Relaxed crystal structures

Pr(OH)3 (P63/m), relaxed in r2SCAN:
{"group": "P6_3/m", "cell": {"a": 6.488, "c": 3.768}, "sites": [["Pr", "2c", "1/3", "2/3", 0.25], ["O", "6h", 0.392, 0.0819, 0.25], ["H", "6h", 0.2754, 0.1321, 0.25]]}

PrRuSnH2 (P63/mmc), relaxed in r2SCAN:
{"group": "P6_3/mmc", "cell": {"a": 4.508, "c": 8.82}, "sites": [["Pr", "2a", 0, 0, 0], ["Ru", "2c", "1/3", "2/3", 0.25], ["Sn", "2d", "1/3", "2/3", 0.75], ["H", "4f", "1/3", "2/3", 0.0552]]}

Pr2H4Te (R-3m), relaxed in r2SCAN:
{"group": "R-3m", "cell": {"a": 4.056, "c": 23.632}, "sites": [["Pr", "6c", 0, 0, 0.238], ["H", "6c", 0, 0, 0.1375], ["H", "6c", 0, 0, 0.4356], ["Te", "3a", 0, 0, 0]]}

PrPdSnH2 (P63/mmc), relaxed in r2SCAN:
{"group": "P6_3/mmc", "cell": {"a": 4.575, "c": 8.579}, "sites": [["Pr", "2a", 0, 0, 0], ["Pd", "2c", "1/3", "2/3", 0.25], ["Sn", "2d", "1/3", "2/3", 0.75], ["H", "4f", "1/3", "2/3", 0.0491]]}

PrHI2 (R3m), relaxed in r2SCAN:
{"group": "R3m", "cell": {"a": 4.177, "c": 24.266}, "sites": [["Pr", "3a", 0, 0, 0], ["H", "3a", 0, 0, 0.3333], ["I", "3a", 0, 0, 0.577], ["I", "3a", 0, 0, 0.7563]]}

PrSnH (Cmcm), relaxed in r2SCAN:
{"group": "Cmcm", "cell": {"a": 4.404, "b": 12.624, "c": 4.413}, "sites": [["Pr", "4c", 0, 0.1567, 0.25], ["Sn", "4c", 0, 0.4294, 0.25], ["H", "4c", 0, 0.7427, 0.25]]}
